Relaxed surfaces of Cs12TiSn3Te12 (P1)

Miller indices refer to the conventional cell with roughly a = 11.3 Å, b = 11.3 Å, c = 10.3 Å, alpha = 95.4°, beta = 95.4°, gamma = 79.3°. A slab's termination, or an adsorbate's site, needn't be the most stable one. Unless it was free, the lattice is the bulk crystal's, which may come from another functional.

A (01-1) slab (24 Cs, 6 Sn, 24 Te and 2 Ti atoms), relaxed in r2SCAN with the first 26 atoms held:
56
Lattice="11.4749 0 0 1.2891 14.7173 0 0 0 32.1718" pbc="T T F"
Te 8.679 4.294 12.328
Te 3.621 10.496 12.672
Sn 4.314 3.019 13.135
Ti 10.363 10.45 13.062
Cs 6.55 7.544 13.32
Te 10.574 8 13.771
Cs 2.446 13.988 14.196
Te 5.153 0.694 14.407
Cs 11.583 4.376 14.807
Cs 6.519 11.56 14.889
Te 3.998 5.079 14.97
Te 10.549 12.032 15.102
Cs 7.535 3.861 16.112
Cs 2.15 9.604 16.06
Te 10.489 1.294 16.924
Cs 2.919 1.9 17.23
Te 5.654 8.376 17.228
Cs 9.52 9.038 17.417
Te 4.441 12.752 17.762
Cs 8.452 14.157 17.837
Te 10.523 5.521 18.337
Cs 2.987 5.902 18.818
Sn 5.328 10.452 19.044
Sn 10.398 2.884 19.253
Te 6.067 2.91 19.49
Te 0.971 9.231 19.825
Cs 10.091 12.342 8.467
Te 0.99 9.332 9.088
Cs 4.7 9.599 9.226
Te 6.754 1.493 9.414
Cs 10.497 2.385 9.549
Te 5.573 6.02 9.78
Cs 9.277 7.348 10.092
Te 1.372 13.573 10.508
Cs 5.186 14.091 10.91
Sn 6.288 3.673 11.052
Sn 1.136 10.92 11.389
Te 8.32 10.912 11.5
Cs 2.262 6.613 11.685
Te 1.874 2.528 11.978
Cs 8.525 0.268 12.699
Cs 12.577 13.23 19.409
Te 7.766 10.964 20.21
Cs 7.338 6.862 20.443
Te 1.423 2.545 20.674
Ti 8.148 2.388 20.96
Sn 3.344 9.831 21.12
Cs 5.68 14.098 21.183
Te 9.593 14.618 21.595
Cs 11.749 6.056 21.923
Te 4.002 7.473 22.405
Cs 10.617 11.009 22.621
Cs 4.629 3.918 22.847
Te 2.852 12.019 22.766
Te 8.562 3.968 22.942
Cs 11.242 0.908 23.579

A (01-1) slab (24 Cs, 6 Sn, 24 Te and 2 Ti atoms), relaxed in r2SCAN with the first 22 atoms held:
56
Lattice="11.4749 0 0 1.2891 14.7173 0 0 0 31.2669" pbc="T T F"
Te 8.679 4.294 12.381
Te 3.621 10.496 12.724
Ti 10.363 10.45 13.115
Sn 4.314 3.019 13.188
Cs 6.55 7.544 13.373
Te 10.574 8 13.824
Cs 2.446 13.988 14.249
Te 5.153 0.694 14.46
Cs 11.583 4.376 14.86
Cs 6.519 11.56 14.941
Te 3.998 5.079 15.022
Te 10.549 12.032 15.155
Cs 2.15 9.604 16.112
Cs 7.535 3.861 16.165
Te 10.489 1.294 16.977
Cs 2.919 1.9 17.283
Te 5.654 8.376 17.281
Cs 9.52 9.038 17.469
Te 4.441 12.752 17.815
Cs 8.452 14.157 17.89
Te 10.523 5.521 18.39
Cs 2.987 5.902 18.871
Cs 3.624 3.257 8.283
Cs 10.137 12.234 8.539
Te 1.055 9.285 9.108
Cs 4.756 9.663 9.333
Te 6.663 1.474 9.438
Cs 10.343 2.28 9.717
Te 5.597 5.989 9.735
Cs 9.338 7.376 10.197
Te 1.444 13.552 10.467
Sn 6.307 3.674 11.169
Cs 5.264 13.882 11.153
Sn 1.153 10.911 11.426
Te 8.314 10.899 11.519
Te 2.005 2.633 11.694
Cs 2.303 6.761 11.91
Cs 8.598 0.295 12.95
Sn 5.295 10.436 19.167
Sn 10.457 2.899 19.382
Te 6 2.94 19.485
Te 0.917 9.41 19.792
Cs 1.341 13.6 19.901
Te 7.788 10.981 20.189
Cs 7.316 6.882 20.513
Te 1.478 2.59 20.641
Ti 8.105 2.456 20.978
Sn 3.287 9.75 21.183
Cs 5.723 14.096 21.354
Te 8.276 0.007 21.648
Cs 11.688 6.043 22.03
Te 3.936 7.333 22.314
Cs 10.698 11.257 22.778
Te 8.419 4.101 22.893
Te 3.047 11.816 22.921
Cs 4.549 3.783 22.967

A (10-1) slab (24 Cs, 6 Sn, 24 Te and 2 Ti atoms), relaxed in r2SCAN with the first 26 atoms held:
56
Lattice="11.4739 0 0 -1.2638 14.74 0 0 0 32.1781" pbc="T T F"
Te 7.812 13.875 12.327
Te 2.823 7.589 12.698
Sn 9.716 7.563 12.985
Ti 4.647 0.44 13.228
Cs 5.757 10.619 13.354
Te 9.744 10.175 13.829
Cs 1.702 4.099 14.225
Te 5.594 2.592 14.31
Cs -0.772 13.73 14.745
Te 3.113 13.206 14.88
Cs 5.837 6.536 14.952
Te 9.823 5.872 15.185
Cs 1.342 8.461 16.077
Cs 6.7 14.162 16.101
Te 10.883 2.062 16.937
Te 4.866 9.684 17.157
Cs 3.411 1.593 17.288
Cs 8.688 8.962 17.38
Te 3.636 5.359 17.743
Cs 7.542 3.955 17.947
Te 9.777 12.5 18.318
Cs 2.297 12.195 18.714
Sn 11.012 0.384 19.147
Sn 4.348 7.728 19.122
Te 6.412 0.407 19.447
Te 0.258 8.847 19.818
Cs 9.143 5.512 8.539
Te 0.176 8.677 9.058
Cs 3.992 8.612 9.232
Te 7.247 1.879 9.356
Cs 10.883 0.866 9.531
Te 4.795 12.122 9.809
Cs 8.443 10.745 10.182
Te 0.586 4.4 10.556
Cs 4.474 4.037 10.832
Sn 5.323 14.535 11.143
Sn 0.487 7.068 11.265
Te 7.373 7.153 11.488
Cs 1.482 11.455 11.666
Te 2.492 0.792 11.908
Cs 8.933 3.081 12.661
Cs 0.3 4.85 19.414
Te 6.871 7.194 20.214
Cs 6.507 11.192 20.381
Te 1.843 0.843 20.711
Sn 8.762 0.848 20.868
Cs 4.837 4.094 21.214
Ti 2.384 8.366 21.194
Te 8.681 3.496 21.649
Cs -0.491 12.016 21.913
Te 3.173 10.569 22.288
Cs 9.706 7.024 22.542
Te 2.031 6.281 22.685
Cs 3.971 14.203 22.879
Te 7.76 13.934 23.066
Cs -0.012 2.236 23.706

A (1-10) slab (24 Cs, 6 Sn, 24 Te and 2 Ti atoms), relaxed in r2SCAN with the first 16 atoms held:
56
Lattice="10.4335 0 0 2.1046 17.611 0 0 0 31.6254" pbc="T T F"
Te 10.566 7.263 13.851
Te 7.253 10.168 13.906
Cs 7.85 0.009 14.228
Cs 3.664 8.831 14.589
Te 0.496 2.072 14.75
Te 6.831 15.531 14.777
Cs 7.879 4.884 15.412
Cs 9.951 12.634 15.471
Cs 2.627 4.892 16.146
Cs 4.785 12.617 16.154
Te 5.742 2.073 16.791
Te 12.036 15.479 16.895
Cs 8.926 8.785 17.048
Cs 2.603 0.08 17.207
Te 5.353 7.347 17.646
Te 2.007 10.258 17.661
Cs 9.461 3.79 8.431
Cs 4.429 13.633 8.86
Te 6.884 10.784 9.481
Te 10.904 6.908 9.67
Cs 9.937 17.396 9.89
Cs 3.711 8.822 9.952
Te 0.925 1.31 10.366
Te 6.387 16.274 10.45
Cs 10.221 10.468 11.403
Cs 7.437 7.132 11.489
Te 7.653 3.231 11.794
Ti 1.189 5.896 11.951
Sn 6.258 11.856 11.967
Te 10.219 14.291 12.005
Sn 10.456 3.219 12.215
Te 3.477 12.049 12.214
Te 3.746 5.727 12.26
Sn 7.463 14.507 12.259
Cs 4.003 1.838 12.7
Cs 3.32 16.006 12.994
Cs 8.473 15.864 18.571
Cs 9.25 1.722 18.772
Te 9.178 5.551 19.227
Sn 5.214 3.042 19.342
Ti 2.269 14.669 19.268
Te 8.673 12.002 19.353
Sn 6.435 5.715 19.598
Sn 11.509 12.039 19.596
Te 4.83 14.454 19.555
Te 2.472 3.289 19.787
Cs 2.336 7.268 20.085
Cs 5.013 10.534 20.168
Te 11.662 16.142 21.087
Te 6.196 1.234 21.191
Cs 9.017 8.713 21.425
Cs 4.702 17.502 21.747
Te 5.744 6.983 21.98
Te 1.656 10.786 22.049
Cs 9.638 13.509 22.711
Cs 4.391 3.853 23.159

A (101) slab (24 Cs, 6 Sn, 24 Te and 2 Ti atoms), relaxed in r2SCAN with the first 18 atoms held:
56
Lattice="11.4739 0 0 -3.2029 15.8726 0 0 0 31.5142" pbc="T T F"
Cs 6.132 9.513 13.165
Cs 1.756 1.356 13.324
Te -1.357 9.691 13.845
Te 5.641 1.448 13.857
Te 3.93 12.2 14.562
Te 0.831 4.818 14.837
Cs 4.825 5.188 15.172
Cs 0.684 14.009 15.351
Cs 1.996 8.592 15.536
Cs 7.836 12.291 15.978
Cs 9.168 6.786 16.287
Cs 5.082 15.592 16.313
Te 0.797 0.157 16.794
Te 5.888 8.556 17.045
Te 7.394 3.435 17.55
Te -0.297 11.132 17.784
Cs -0.258 3.599 18.288
Cs 3.705 11.444 18.28
Cs 3.098 1.206 8.548
Cs 6.325 8.268 9.313
Cs 6.597 15.378 9.26
Te -1.421 8.873 9.402
Te 6.65 1.265 9.687
Te 5.239 11.961 10.2
Te 0.962 3.734 10.419
Cs 4.799 4.205 11.144
Cs 8.99 12.109 11.149
Cs 1.661 10.774 11.218
Te 0.441 14.545 11.247
Ti 2.63 15.814 11.751
Sn -1.426 7.696 11.872
Te 3.187 7.392 12.049
Sn 0.862 5.862 12.245
Te 7.718 6.24 12.32
Sn 4.583 13.735 12.311
Cs 9.263 2.862 12.821
Te 7.049 14.908 12.965
Te 2.879 5.957 18.577
Cs 3.844 2.139 18.876
Ti 4.998 7.303 19.116
Te 2.112 14.623 19.22
Sn -2.48 14.993 19.384
Te 6.659 13.46 19.521
Sn 6.943 5.221 19.715
Sn -0.195 13.155 19.735
Cs 8.26 0.892 20.278
Te 9.473 6.338 20.315
Cs 8.259 10.083 20.404
Cs 0.812 8.72 20.481
Te 0.616 1.245 21.199
Te 4.628 8.784 21.21
Te 6.26 3.579 21.9
Te -0.121 11.976 22.205
Cs 3.585 12.693 22.216
Cs 3.131 5.286 22.318
Cs 9.728 3.84 22.99
